Relaxed structures from a DFT study of these cases:
- the reaction Ru(tmm)(CO)3 → Ru(tmm)(CO)2* + CO (Ru(tmm)(CO)3 = tricarbonyl(trimethylenemethane)ruthenium) at a full inhibitor layer of (dimethylamino)trimethylsilane (bound by SiMe3(NMe2) + H* → SiC3H9* + C2H7N; 2.5 per nm²), less one molecule per cell, on amorphous HfO2 with 6.7 OH per nm²
- tricarbonyl(trimethylenemethane)ruthenium adsorbed on a full inhibitor layer of (dimethylamino)trimethylsilane (bound by SiMe3(NMe2) + H* → SiC3H9* + C2H7N; 2.5 per nm²), less one molecule per cell, on amorphous HfO2 with 6.7 OH per nm²
- the reaction O-H* + Ru(tmm)(CO)3 → O-Ru(CO)3(tmm·H)* (Ru(tmm)(CO)3 = tricarbonyl(trimethylenemethane)ruthenium) at a full inhibitor layer of (dimethylamino)trimethylsilane (bound by SiMe3(NMe2) + H* → SiC3H9* + C2H7N; 2.5 per nm²), less one molecule per cell, on amorphous HfO2 with 6.7 OH per nm²
- the reaction O-H* + Ru(tmm)(CO)3 → O-Ru(CO)3(tmm·H)* (Ru(tmm)(CO)3 = tricarbonyl(trimethylenemethane)ruthenium) at a full inhibitor layer of (dimethylamino)trimethylsilane (bound by SiMe3(NMe2) + H* → SiC3H9* + C2H7N; 2.5 per nm²) on amorphous HfO2 with 6.7 OH per nm²
- the reaction Ru(tmm)(CO)3 → Ru(tmm)(CO)2* + CO (Ru(tmm)(CO)3 = tricarbonyl(trimethylenemethane)ruthenium) at a full inhibitor layer of (dimethylamino)trimethylsilane (bound by SiMe3(NMe2) + H* → SiC3H9* + C2H7N; 2.5 per nm²) on amorphous HfO2 with 6.7 OH per nm²
- tricarbonyl(trimethylenemethane)ruthenium adsorbed on a full inhibitor layer of (dimethylamino)trimethylsilane (bound by SiMe3(NMe2) + H* → SiC3H9* + C2H7N; 2.5 per nm²) on amorphous HfO2 with 6.7 OH per nm²

They can include metastable forms and reference structures, such as a clean host or a free molecule. Learned potentials proposed many of the starting structures, and made any amorphous part.

A slab (C16H44Hf28O66RuSi3), relaxed in r2SCAN+rVV10 with the first 49 atoms held:
158
Lattice="11.0452 0 0 -0.3012 10.8186 0 0 0 32.5" pbc="T T F"
H 3.936 6.808 6
O 4.147 7.473 6.655
H 0.503 1.544 7.021
H 2.618 3.776 7.005
O 1.034 0.885 7.479
O 1.971 3.436 7.627
H 6.892 8.544 7.691
O 1.544 9.102 7.869
O 9.528 8.735 8.066
Hf 3.057 7.979 8.209
H 4.377 10.627 8.22
O 2.018 6.307 8.3
O 4.565 9.685 8.312
O 6.901 8.257 8.61
Hf -0.088 9.996 8.559
O 10.165 4.413 8.75
Hf 2.333 1.742 8.914
O 4.261 1.958 8.916
Hf 1.026 4.792 8.981
H 6.879 6.044 8.958
O 9.872 0.572 9.287
O 6.962 5.309 9.578
O 7.571 2.533 9.751
Hf 8.725 8.243 9.782
O 1.72 0.124 9.932
Hf 5.617 9.168 10.042
O 1.548 3.061 10.13
Hf 8.717 4.309 10.109
O 3.958 7.954 10.117
Hf 5.618 2.347 10.356
O 9.403 6.454 10.389
O 10.53 9.066 10.431
O 5.564 0.263 10.567
Hf 8.797 1.012 10.78
O 7.66 9.826 10.836
O 0.983 5.385 10.872
O 5.046 4.194 10.951
O 6.887 7.56 10.973
O 9.74 2.813 11.216
Hf 6.206 5.764 11.69
O 1.466 8.172 11.661
Hf 0.733 10.249 11.7
Hf -0.152 6.857 11.828
Hf 0.517 3.438 11.92
O 7.726 4.499 11.956
O 4.279 2.079 12.061
O 6.846 1.814 12.203
Hf 3.387 7.977 12.179
O 5.192 9.052 12.168
O 9.986 0.185 12.243
O 1.009 1.503 12.353
O 4.179 6.129 12.361
Hf 5.18 0.31 12.639
O 10.269 5.038 12.58
O 2.787 10.19 12.569
Hf 4.035 3.941 12.828
O 9.392 8.119 12.81
Hf 7.369 8.675 12.771
O 2.057 4.06 13.178
O 6.771 6.866 13.489
O 6.724 10.462 13.486
Hf 7.448 3.17 13.57
O 5.785 4.342 13.642
O 0.442 9.912 13.725
O 0.4 6.863 13.897
Hf 10.776 1.074 13.982
O -0.061 3.156 14.212
O 3.001 8.092 14.247
O 8.833 1.755 14.265
O 4.51 0.019 14.54
Hf 10.249 5.148 14.558
O 3.812 2.743 14.73
Hf 10.142 8.62 14.741
Hf 2.261 10.08 14.736
O 6.466 1.902 14.919
O 8.28 4.708 14.864
O 7.863 8.731 14.936
O 1.54 1.222 15.078
Hf 1.873 3.337 15.135
Hf 7.865 0.191 15.154
H 5.599 5.036 15.176
O 3.194 5.169 15.313
O 9.576 10.531 15.345
Hf 7.473 6.618 15.409
Hf 1.905 6.811 15.381
O 9.505 6.836 15.558
O 0.749 5.037 15.811
Hf 4.806 1.493 15.907
O 0.958 8.629 15.852
O 5.762 5.508 16.046
O 3.115 10.772 16.649
O 6.581 0.295 16.822
O 8.983 2.6 16.999
C 8.016 3.148 17.2
O 2.545 3.323 17.241
Hf 4.067 4.914 17.158
O 2.885 6.739 17.236
O 5.156 3.076 17.3
H 10.004 5.312 17.33
H 2.808 0.05 17.387
H 6.107 3.245 17.434
O 7.286 7.274 17.356
H 7.344 8.229 17.437
H 1.023 0.259 17.479
H -0.044 1.623 17.537
H 10.543 7.7 17.773
H 8.773 9.309 17.774
H 9.273 0.224 17.878
H 2.751 7.238 18.046
C 0.763 1.129 18.079
H 4.477 9.551 18.231
C 8.448 10.192 18.322
C 9.781 5.201 18.38
Si 6.638 10.661 18.395
Si 2.031 2.416 18.564
H 9.666 4.195 18.747
C 10.355 7.513 18.823
H 5.664 8.359 18.753
H 4.084 0.945 18.86
C 5.348 9.397 18.874
H 0.334 0.769 19.021
O 4.263 5.309 19.086
Ru 8.32 6.611 19.249
C 10.317 6.169 19.285
H 8.838 10.092 19.335
C 3.476 1.635 19.444
H 6.131 1.98 19.463
H 10.663 8.291 19.512
C 6.938 1.265 19.594
H 7.879 1.819 19.56
H 0.05 3.432 19.568
H 4.137 2.41 19.83
C 1.101 3.404 19.832
C 7.199 5.231 19.832
H 1.604 6.524 19.817
H 5.044 9.542 19.912
H 1.432 4.428 19.979
H 2.681 7.876 20.182
H 3.086 1.075 20.3
O 6.76 4.286 20.331
C 7.789 7.985 20.414
C 2.367 6.876 20.508
H 6.852 0.857 20.606
Si 3.885 5.779 20.626
C 9.856 6.006 20.637
H 1.174 2.884 20.79
H 9.739 5.002 21.029
H 5.35 7.77 21.023
O 7.674 8.787 21.239
H 10.123 6.759 21.368
H 2.987 3.553 21.489
C 5.093 6.856 21.548
H 1.888 7.005 21.482
C 3.696 4.32 21.78
H 4.674 3.849 21.905
H 6.01 6.359 21.858
H 4.562 7.152 22.46
H 3.393 4.7 22.76

A slab (C15H44Hf28O65RuSi3), relaxed in r2SCAN+rVV10 with the first 49 atoms held:
156
Lattice="11.0452 0 0 -0.3012 10.8186 0 0 0 32.5" pbc="T T F"
H 3.936 6.808 6
O 4.147 7.473 6.655
H 0.503 1.544 7.021
H 2.618 3.776 7.005
O 1.034 0.885 7.479
O 1.971 3.436 7.627
H 6.892 8.544 7.691
O 1.544 9.102 7.869
O 9.528 8.735 8.066
Hf 3.057 7.979 8.209
H 4.377 10.627 8.22
O 2.018 6.307 8.3
O 4.565 9.685 8.312
O 6.901 8.257 8.61
Hf -0.088 9.996 8.559
O 10.165 4.413 8.75
Hf 2.333 1.742 8.914
O 4.261 1.958 8.916
Hf 1.026 4.792 8.981
H 6.879 6.044 8.958
O 9.872 0.572 9.287
O 6.962 5.309 9.578
O 7.571 2.533 9.751
Hf 8.725 8.243 9.782
O 1.72 0.124 9.932
Hf 5.617 9.168 10.042
O 1.548 3.061 10.13
Hf 8.717 4.309 10.109
O 3.958 7.954 10.117
Hf 5.618 2.347 10.356
O 9.403 6.454 10.389
O 10.53 9.066 10.431
O 5.564 0.263 10.567
Hf 8.797 1.012 10.78
O 7.66 9.826 10.836
O 0.983 5.385 10.872
O 5.046 4.194 10.951
O 6.887 7.56 10.973
O 9.74 2.813 11.216
Hf 6.206 5.764 11.69
O 1.466 8.172 11.661
Hf 0.733 10.249 11.7
Hf -0.152 6.857 11.828
Hf 0.517 3.438 11.92
O 7.726 4.499 11.956
O 4.279 2.079 12.061
O 6.846 1.814 12.203
Hf 3.387 7.977 12.179
O 5.192 9.052 12.168
O 9.967 0.192 12.259
O 1 1.498 12.347
O 4.179 6.129 12.36
Hf 5.186 0.314 12.645
O 10.273 5.039 12.585
O 2.783 10.191 12.572
Hf 4.038 3.942 12.821
O 9.39 8.119 12.804
Hf 7.369 8.68 12.765
O 2.062 4.06 13.168
O 6.758 6.87 13.483
O 6.73 10.466 13.476
Hf 7.449 3.166 13.584
O 5.787 4.339 13.639
O 0.437 9.909 13.724
O 0.391 6.864 13.903
Hf 10.774 1.073 13.988
O -0.054 3.157 14.204
O 2.992 8.089 14.242
O 8.84 1.773 14.33
O 4.508 0.014 14.546
Hf 10.243 5.146 14.567
O 3.821 2.745 14.723
Hf 10.135 8.617 14.738
Hf 2.257 10.08 14.736
O 8.272 4.711 14.843
O 6.447 1.879 14.896
O 7.86 8.734 14.926
O 1.548 1.22 15.06
Hf 1.875 3.341 15.12
Hf 7.862 0.182 15.155
H 5.612 4.987 15.161
O 3.186 5.164 15.307
O 9.578 10.525 15.35
Hf 7.448 6.613 15.391
Hf 1.9 6.815 15.381
O 9.479 6.836 15.552
O 0.747 5.034 15.823
Hf 4.8 1.496 15.905
O 0.952 8.627 15.855
O 5.764 5.472 16.028
O 3.107 10.78 16.657
O 6.6 0.269 16.817
Hf 4.068 4.913 17.141
H 9.393 4.986 17.098
O 2.601 3.289 17.193
O 2.958 6.782 17.19
O 5.22 3.079 17.304
O 7.12 7.292 17.317
H 2.79 0.062 17.388
H 0.945 0.309 17.397
H 7.276 8.233 17.427
H 10.958 1.713 17.455
H 6.156 3.241 17.475
H 10.279 7.294 17.601
H 9.352 0.1 17.874
H 8.733 9.198 17.894
C 0.705 1.184 17.998
H 2.831 7.271 18.007
C 9.25 4.857 18.159
C 8.462 10.141 18.369
Si 6.679 10.711 18.401
Si 1.995 2.441 18.515
H 9.043 3.842 18.479
H 4.447 9.739 18.462
C 10.142 7.074 18.651
H 5.619 8.475 18.809
H 0.255 0.837 18.935
H 4.02 0.978 18.939
C 5.375 9.522 18.997
H 7.792 2.119 19.09
O 4.09 5.271 19.089
C 9.961 5.723 19.055
H 0.003 3.615 19.158
Ru 8.042 6.414 19.174
H 10.566 7.775 19.358
H 8.829 10.082 19.396
C 7.037 1.417 19.456
C 3.392 1.682 19.483
H 6.095 1.951 19.53
C 0.979 3.513 19.619
H 1.42 6.577 19.655
H 1.361 4.51 19.807
H 4.038 2.476 19.862
C 6.854 5.154 19.877
H 2.503 7.925 20.032
H 5.2 9.65 20.067
H 2.977 1.15 20.345
C 9.568 5.566 20.43
C 2.162 6.936 20.366
C 7.722 7.804 20.395
H 7.333 1.136 20.472
O 6.422 4.266 20.478
H 0.831 3.017 20.582
Si 3.652 5.811 20.59
H 9.348 4.571 20.799
H 5.205 7.744 20.93
H 9.98 6.249 21.165
O 7.705 8.592 21.239
H 1.651 7.098 21.319
H 2.662 3.637 21.487
C 4.857 6.895 21.509
C 3.358 4.409 21.794
H 5.722 6.37 21.912
H 4.317 3.935 22.016
H 4.295 7.297 22.361
H 2.988 4.84 22.729

A slab (C9H38Hf28O63Si3), relaxed in r2SCAN+rVV10 with the first 49 atoms held:
141
Lattice="11.0452 0 0 -0.3012 10.8186 0 0 0 30" pbc="T T F"
H 3.936 6.808 6
O 4.147 7.473 6.655
H 0.503 1.544 7.021
H 2.618 3.776 7.005
O 1.034 0.885 7.479
O 1.971 3.436 7.627
H 6.892 8.544 7.691
O 1.544 9.102 7.87
O 9.528 8.735 8.066
Hf 3.057 7.979 8.209
H 4.377 10.627 8.22
O 2.018 6.307 8.3
O 4.565 9.685 8.312
O 6.901 8.257 8.61
Hf -0.088 9.996 8.559
O 10.165 4.413 8.75
Hf 2.333 1.742 8.914
O 4.261 1.958 8.916
Hf 1.026 4.792 8.981
H 6.879 6.044 8.958
O 9.872 0.572 9.287
O 6.962 5.309 9.578
O 7.571 2.533 9.751
Hf 8.725 8.243 9.782
O 1.72 0.124 9.932
Hf 5.617 9.168 10.042
O 1.548 3.061 10.13
Hf 8.717 4.309 10.109
O 3.958 7.954 10.117
Hf 5.618 2.347 10.356
O 9.403 6.454 10.389
O 10.53 9.066 10.431
O 5.564 0.263 10.567
Hf 8.797 1.012 10.78
O 7.66 9.826 10.836
O 0.983 5.385 10.872
O 5.046 4.194 10.951
O 6.887 7.56 10.973
O 9.74 2.813 11.216
Hf 6.206 5.764 11.69
O 1.466 8.172 11.661
Hf 0.733 10.249 11.7
Hf -0.152 6.857 11.828
Hf 0.517 3.438 11.92
O 7.726 4.499 11.956
O 4.279 2.079 12.061
O 6.846 1.814 12.203
Hf 3.387 7.977 12.179
O 5.192 9.052 12.168
O 9.961 0.181 12.264
O 0.993 1.492 12.349
O 4.172 6.122 12.345
Hf 5.175 0.304 12.643
O 10.288 5.045 12.596
O 2.785 10.195 12.567
Hf 4.037 3.958 12.81
O 9.404 8.103 12.798
Hf 7.379 8.694 12.753
O 2.068 4.003 13.154
O 6.738 6.891 13.469
O 6.708 10.463 13.493
Hf 7.49 3.145 13.582
O 5.808 4.311 13.587
O 0.44 9.914 13.733
O 0.383 6.883 13.921
Hf 10.777 1.069 13.994
O -0.067 3.162 14.205
O 2.995 8.108 14.244
O 8.85 1.739 14.311
O 4.497 0.022 14.555
Hf 10.236 5.16 14.582
O 8.295 4.694 14.829
Hf 10.137 8.61 14.752
Hf 2.248 10.082 14.759
O 6.483 1.886 14.939
O 3.863 2.803 14.854
H 5.763 4.863 14.928
O 7.934 8.763 14.861
O 1.544 1.241 15.082
Hf 1.862 3.343 15.11
O 3.214 5.236 15.131
Hf 7.89 0.149 15.169
Hf 7.443 6.663 15.374
Hf 1.898 6.828 15.381
O 9.61 10.533 15.397
O 9.48 6.842 15.624
O 0.76 5.043 15.816
Hf 4.844 1.455 15.932
O 5.86 5.299 15.854
O 0.987 8.645 15.87
O 3.376 0 16.683
O 6.653 0.217 16.847
Hf 4.179 4.862 16.894
O 6.757 7.481 17.032
O 2.54 3.454 17.167
O 2.92 6.594 17.215
H -0.009 1.632 17.267
H 2.741 0.15 17.389
O 5.107 2.958 17.449
H 10.374 3.28 17.41
H 6.122 7.005 17.585
H 6.01 3.048 17.776
C 10.955 2.507 17.92
H 8.329 8.775 17.935
H 3.033 7.131 18.002
H 7.639 4.154 18.128
H 9.13 10.358 18.102
Si 6.688 10.585 18.424
Si 1.584 3.114 18.489
O 5.005 5.674 18.546
C 8.335 9.713 18.489
H 8.231 5.719 18.637
H 5.088 8.696 18.606
H 10.382 2.197 18.801
H 0.91 5.441 18.926
H 4.321 10.252 18.939
H 7.951 1.984 18.98
C 7.717 4.821 18.992
C 5.224 9.658 19.1
H 1.984 0.764 19.253
H 3.477 1.719 19.308
C 7.213 1.321 19.437
C 2.4 1.75 19.486
C 1.407 4.661 19.507
H 8.586 9.491 19.532
H 6.289 1.88 19.581
H 8.365 4.335 19.726
Si 6.076 5.348 19.747
H 2.38 5.045 19.829
H 6.922 7.639 20.169
H 5.327 9.491 20.174
H 4.849 3.254 20.337
H 7.588 1.062 20.432
H 0.813 4.47 20.405
H 2.25 1.905 20.557
C 6.445 6.863 20.77
C 5.317 4.072 20.886
H 5.542 7.28 21.219
H 4.537 4.547 21.489
H 6.049 3.642 21.573
H 7.13 6.6 21.582

A slab (C16H44Hf28O66RuSi3), relaxed in r2SCAN+rVV10 with the first 49 atoms held:
158
Lattice="11.0452 0 0 -0.3012 10.8186 0 0 0 32.5" pbc="T T F"
H 3.936 6.808 6
O 4.147 7.473 6.655
H 0.503 1.544 7.021
H 2.618 3.776 7.005
O 1.034 0.885 7.479
O 1.971 3.436 7.627
H 6.892 8.544 7.691
O 1.544 9.102 7.869
O 9.528 8.735 8.066
Hf 3.057 7.979 8.209
H 4.377 10.627 8.22
O 2.018 6.307 8.3
O 4.565 9.685 8.312
O 6.901 8.257 8.61
Hf -0.088 9.996 8.559
O 10.165 4.413 8.75
Hf 2.333 1.742 8.914
O 4.261 1.958 8.916
Hf 1.026 4.792 8.981
H 6.879 6.044 8.958
O 9.872 0.572 9.287
O 6.962 5.309 9.578
O 7.571 2.533 9.751
Hf 8.725 8.243 9.782
O 1.72 0.124 9.932
Hf 5.617 9.168 10.042
O 1.548 3.061 10.13
Hf 8.717 4.309 10.109
O 3.958 7.954 10.117
Hf 5.618 2.347 10.356
O 9.403 6.454 10.389
O 10.53 9.066 10.431
O 5.564 0.263 10.567
Hf 8.797 1.012 10.78
O 7.66 9.826 10.836
O 0.983 5.385 10.872
O 5.046 4.194 10.951
O 6.887 7.56 10.973
O 9.74 2.813 11.216
Hf 6.206 5.764 11.69
O 1.466 8.172 11.661
Hf 0.733 10.249 11.7
Hf -0.152 6.857 11.828
Hf 0.517 3.438 11.92
O 7.726 4.499 11.956
O 4.279 2.079 12.061
O 6.846 1.814 12.203
Hf 3.387 7.977 12.179
O 5.192 9.052 12.168
O 9.973 0.179 12.25
O 0.998 1.497 12.33
O 4.171 6.127 12.345
Hf 5.197 0.309 12.646
O 10.272 5.047 12.587
O 2.791 10.199 12.585
Hf 4.037 3.954 12.805
O 9.403 8.105 12.795
Hf 7.373 8.674 12.757
O 2.063 4.045 13.158
O 6.734 6.878 13.471
O 6.732 10.462 13.463
Hf 7.467 3.168 13.584
O 5.789 4.323 13.619
O 0.448 9.91 13.719
O 0.403 6.869 13.93
Hf 10.773 1.074 13.97
O -0.065 3.166 14.188
O 8.852 1.761 14.31
O 2.99 8.091 14.273
Hf 10.229 5.162 14.57
O 4.245 10.801 14.571
Hf 10.145 8.602 14.733
Hf 2.268 10.093 14.714
O 3.821 2.771 14.759
O 6.487 1.878 14.917
O 8.273 4.703 14.866
O 7.903 8.742 14.879
O 1.543 1.251 15.011
Hf 7.893 0.152 15.141
Hf 1.852 3.354 15.099
H 5.601 4.997 15.075
O 3.203 5.206 15.227
O 9.604 10.525 15.35
Hf 7.455 6.651 15.401
Hf 1.903 6.798 15.463
O 9.488 6.841 15.573
O 0.725 5.026 15.829
Hf 4.82 1.528 15.882
O 0.972 8.66 15.865
O 5.739 5.445 15.964
O 3.319 0.212 16.633
H 3.801 8.648 16.725
O 6.776 0.232 16.891
H 10.702 1.789 17.094
Hf 4.046 4.95 17.088
H 0.8 0.486 17.194
H 2.622 0.529 17.213
O 2.457 3.414 17.227
O 7.086 7.325 17.227
O 5.08 3.008 17.387
O 2.726 6.507 17.403
H 8.594 2.445 17.61
H 6.009 3.191 17.573
H 4.906 9.632 17.65
C 0.419 1.342 17.741
C 4.275 8.745 17.696
H 1.563 9.465 17.71
H 6.538 6.778 17.799
H 9.412 10.05 17.752
H 4.929 7.897 17.863
O 10.203 6.734 18.251
H 8.196 8.873 18.269
Si 7.534 0.303 18.374
Si 1.547 2.671 18.416
C 8.167 2.054 18.539
H 10.553 4.052 18.516
C 8.607 9.869 18.465
H 10.93 0.964 18.618
H 8.033 4.907 18.551
C 0.234 6.823 18.602
C 1.977 9.321 18.696
H 7.364 2.723 18.848
O 5.014 5.47 18.814
C 3.331 8.915 18.83
H 3.336 1.152 19.234
C 0.25 3.724 19.247
H 8.932 2.138 19.312
Ru 1.982 7.196 19.321
C 7.808 5.345 19.525
H 8.068 6.401 19.458
H 1.502 9.87 19.503
H 9.042 9.878 19.471
H 5.378 0.404 19.652
C 2.705 1.929 19.671
H 0.571 4.591 19.807
C 6.068 10.785 19.787
H 5.947 9.713 19.937
H 5.552 2.686 20.041
H 10.784 3.061 19.952
H 3.364 2.679 20.101
Si 6.03 5.158 20.071
H 4.705 7.926 20.127
C 3.746 8.417 20.079
H 8.475 4.88 20.257
C 2.522 5.64 20.323
H 2.135 1.479 20.489
H 6.788 0.387 20.705
C 5.759 3.448 20.791
C 1.171 7.813 20.869
H 3.395 8.856 21.006
O 2.796 4.875 21.129
H 6.658 3.144 21.336
H 6.273 7.318 21.35
H 4.932 3.447 21.503
C 5.877 6.319 21.541
O 0.652 8.208 21.811
H 4.867 6.415 21.941
H 6.495 5.885 22.334

A slab (C13H36Hf28O66RuSi2), relaxed in r2SCAN+rVV10 with the first 49 atoms held:
146
Lattice="11.0452 0 0 -0.3012 10.8186 0 0 0 30" pbc="T T F"
H 3.936 6.808 6
O 4.147 7.473 6.655
H 0.503 1.544 7.021
H 2.618 3.776 7.005
O 1.034 0.885 7.479
O 1.971 3.436 7.627
H 6.892 8.544 7.691
O 1.544 9.102 7.87
O 9.528 8.735 8.066
Hf 3.057 7.979 8.209
H 4.377 10.627 8.22
O 2.018 6.307 8.3
O 4.565 9.685 8.312
O 6.901 8.257 8.61
Hf -0.088 9.996 8.559
O 10.165 4.413 8.75
Hf 2.333 1.742 8.914
O 4.261 1.958 8.916
Hf 1.026 4.792 8.981
H 6.879 6.044 8.958
O 9.872 0.572 9.287
O 6.962 5.309 9.578
O 7.571 2.533 9.751
Hf 8.725 8.243 9.782
O 1.72 0.124 9.932
Hf 5.617 9.168 10.042
O 1.548 3.061 10.13
Hf 8.717 4.309 10.109
O 3.958 7.954 10.117
Hf 5.618 2.347 10.356
O 9.403 6.454 10.389
O 10.53 9.066 10.431
O 5.564 0.263 10.567
Hf 8.797 1.012 10.78
O 7.66 9.826 10.836
O 0.983 5.385 10.872
O 5.046 4.194 10.951
O 6.887 7.56 10.973
O 9.74 2.813 11.216
Hf 6.206 5.764 11.69
O 1.466 8.172 11.661
Hf 0.733 10.249 11.7
Hf -0.152 6.857 11.828
Hf 0.517 3.438 11.92
O 7.726 4.499 11.956
O 4.279 2.079 12.061
O 6.846 1.814 12.203
Hf 3.387 7.977 12.179
O 5.192 9.052 12.168
O 9.971 0.178 12.258
O 1.002 1.495 12.35
O 4.184 6.124 12.353
O 2.783 10.183 12.548
Hf 5.161 0.298 12.624
O 10.29 5.045 12.603
Hf 7.391 8.699 12.742
Hf 4.045 3.951 12.825
O 9.412 8.105 12.799
O 2.074 4.01 13.153
O 6.757 6.895 13.476
O 6.71 10.471 13.466
Hf 7.49 3.158 13.589
O 5.81 4.32 13.62
O 0.443 9.912 13.734
O 0.384 6.883 13.93
Hf 10.79 1.075 13.992
O -0.05 3.164 14.215
O 3.002 8.105 14.243
O 8.864 1.757 14.261
O 4.467 0.056 14.517
Hf 10.236 5.161 14.59
O 3.873 2.783 14.83
O 8.291 4.709 14.828
Hf 10.147 8.616 14.765
O 7.944 8.781 14.842
Hf 2.247 10.08 14.754
O 6.548 1.903 15.043
H 5.793 4.894 14.978
Hf 7.896 0.164 15.122
O 1.56 1.234 15.083
Hf 1.881 3.342 15.11
O 3.225 5.221 15.148
Hf 7.434 6.716 15.378
Hf 1.909 6.821 15.382
O 9.616 10.548 15.393
O 9.465 6.848 15.623
O 0.767 5.041 15.827
Hf 4.848 1.427 15.936
O 5.883 5.346 15.9
O 0.997 8.64 15.872
O 6.171 10.768 16.634
O 3.107 10.766 16.68
Hf 4.194 4.851 16.919
O 6.65 7.712 16.949
H 6.006 9.835 16.864
O 2.583 3.431 17.17
O 2.95 6.606 17.21
H 0.173 1.458 17.297
H 2.826 0.013 17.44
O 5.153 2.954 17.418
H 10.447 3.058 17.411
H 6.07 7.231 17.551
H 6.081 3.065 17.655
C 0.034 2.336 17.936
O 9.493 8.857 17.941
H 3.041 7.135 18.004
O 7.851 2.212 18.361
Si 1.657 3.053 18.5
O 4.913 5.565 18.647
C 8.838 9.459 18.657
H 10.528 2.004 18.82
H 0.881 5.357 18.879
C 7.963 1.236 18.958
H 7.965 5.013 18.966
H 2.23 0.744 19.264
H 7.724 6.729 19.286
O 5.049 9.452 19.251
H 3.621 1.829 19.437
C 2.535 1.759 19.534
C 1.385 4.606 19.492
C 6.108 9.807 19.5
C 7.569 5.727 19.694
H 2.33 5.032 19.841
Si 5.758 5.407 20.038
Ru 7.846 10.457 19.965
H 5.845 2.896 20.098
H 0.764 4.406 20.369
H 2.29 1.883 20.593
H 8.169 5.636 20.604
C 5.542 3.697 20.773
H 4.498 3.522 21.043
H 5.23 7.649 21.007
H 10.495 10.442 21.044
C 9.91 0.22 21.225
H 10.063 1.29 21.297
C 5.121 6.611 21.32
H 4.06 6.436 21.521
H 9.139 8.423 21.497
H 6.133 3.608 21.689
C 8.287 9.068 21.674
C 8.513 10.455 21.936
C 7.634 0.444 21.99
H 7.739 1.519 22.07
H 7.405 8.593 22.084
H 5.656 6.484 22.265
H 6.73 0.022 22.412

A slab (C13H36Hf28O66RuSi2), relaxed in r2SCAN+rVV10 with the first 49 atoms held:
146
Lattice="11.0452 0 0 -0.3012 10.8186 0 0 0 30" pbc="T T F"
H 3.936 6.808 6
O 4.147 7.473 6.655
H 0.503 1.544 7.021
H 2.618 3.776 7.005
O 1.034 0.885 7.479
O 1.971 3.436 7.627
H 6.892 8.544 7.691
O 1.544 9.102 7.87
O 9.528 8.735 8.066
Hf 3.057 7.979 8.209
H 4.377 10.627 8.22
O 2.018 6.307 8.3
O 4.565 9.685 8.312
O 6.901 8.257 8.61
Hf -0.088 9.996 8.559
O 10.165 4.413 8.75
Hf 2.333 1.742 8.914
O 4.261 1.958 8.916
Hf 1.026 4.792 8.981
H 6.879 6.044 8.958
O 9.872 0.572 9.287
O 6.962 5.309 9.578
O 7.571 2.533 9.751
Hf 8.725 8.243 9.782
O 1.72 0.124 9.932
Hf 5.617 9.168 10.042
O 1.548 3.061 10.13
Hf 8.717 4.309 10.109
O 3.958 7.954 10.117
Hf 5.618 2.347 10.356
O 9.403 6.454 10.389
O 10.53 9.066 10.431
O 5.564 0.263 10.567
Hf 8.797 1.012 10.78
O 7.66 9.826 10.836
O 0.983 5.385 10.872
O 5.046 4.194 10.951
O 6.887 7.56 10.973
O 9.74 2.813 11.216
Hf 6.206 5.764 11.69
O 1.466 8.172 11.661
Hf 0.733 10.249 11.7
Hf -0.152 6.857 11.828
Hf 0.517 3.438 11.92
O 7.726 4.499 11.956
O 4.279 2.079 12.061
O 6.846 1.814 12.203
Hf 3.387 7.977 12.179
O 5.192 9.052 12.168
O 9.966 0.174 12.26
O 0.996 1.49 12.345
O 4.182 6.119 12.35
O 2.788 10.184 12.548
Hf 5.162 0.298 12.628
O 10.29 5.043 12.598
Hf 7.39 8.703 12.739
Hf 4.046 3.962 12.82
O 9.408 8.102 12.79
O 2.08 3.974 13.151
O 6.753 6.894 13.471
O 6.708 10.469 13.47
Hf 7.491 3.149 13.594
O 5.808 4.305 13.62
O 0.448 9.91 13.73
O 0.376 6.885 13.924
Hf 10.792 1.072 13.991
O -0.058 3.164 14.214
O 3 8.107 14.239
O 8.868 1.749 14.267
O 4.468 0.06 14.526
Hf 10.224 5.166 14.584
O 8.283 4.709 14.823
Hf 10.149 8.612 14.756
O 7.946 8.779 14.833
Hf 2.25 10.079 14.755
O 3.891 2.811 14.94
O 6.558 1.886 15.05
H 5.794 4.891 14.973
Hf 7.909 0.148 15.129
O 1.568 1.235 15.072
Hf 1.868 3.343 15.121
O 3.209 5.219 15.111
Hf 7.42 6.717 15.371
Hf 1.907 6.816 15.376
O 9.627 10.538 15.39
O 9.455 6.853 15.629
O 0.75 5.052 15.814
O 5.876 5.344 15.892
O 0.99 8.635 15.87
Hf 4.874 1.406 15.966
O 3.1 10.749 16.695
O 6.221 10.754 16.678
Hf 4.179 4.795 16.885
O 6.584 7.742 16.898
H 6.103 9.814 16.92
O 2.481 3.498 17.18
O 2.968 6.589 17.182
H 10.482 2.747 17.254
H 2.78 0.024 17.421
H 0.346 1.242 17.437
O 5.067 2.886 17.467
H 5.982 7.243 17.461
C 0.067 2.17 17.942
H 3.009 7.102 17.991
H 5.739 2.971 18.151
H 7.612 1.864 18.306
O 8.875 9.41 18.344
Si 1.546 3.16 18.513
H 0.424 5.359 18.594
O 4.881 5.429 18.631
H 10.484 1.907 18.797
H 5.825 0.259 18.913
C 8.453 10.021 19.212
H 2.896 1.215 19.316
C 0.988 4.751 19.306
H 7.513 6.986 19.332
H 4.779 8.466 19.266
C 7.698 2.12 19.356
H 8.318 2.977 19.593
C 2.588 2.186 19.715
H 1.842 5.341 19.651
C 5.961 0.541 19.949
H 3.501 2.738 19.951
H 7.624 5.35 19.983
Si 5.287 6.146 20.041
C 7.144 6.324 20.12
H 3.39 7.772 20.127
C 4.483 7.84 20.114
H 0.353 4.553 20.174
C 6.64 1.76 20.255
Ru 8.091 0.319 20.632
H 2.05 2.006 20.649
H 5.233 0.163 20.657
H 4.776 8.37 21.025
H 7.47 6.723 21.083
C 9.802 0.823 21.305
H 5.118 4.114 21.45
H 3.593 5.002 21.459
C 4.68 5.115 21.474
C 6.938 1.957 21.641
O 10.806 1.176 21.73
H 7.546 2.807 21.928
C 7.45 9.75 21.897
H 6.228 1.607 22.38
H 4.953 5.573 22.429
O 7.197 8.941 22.667
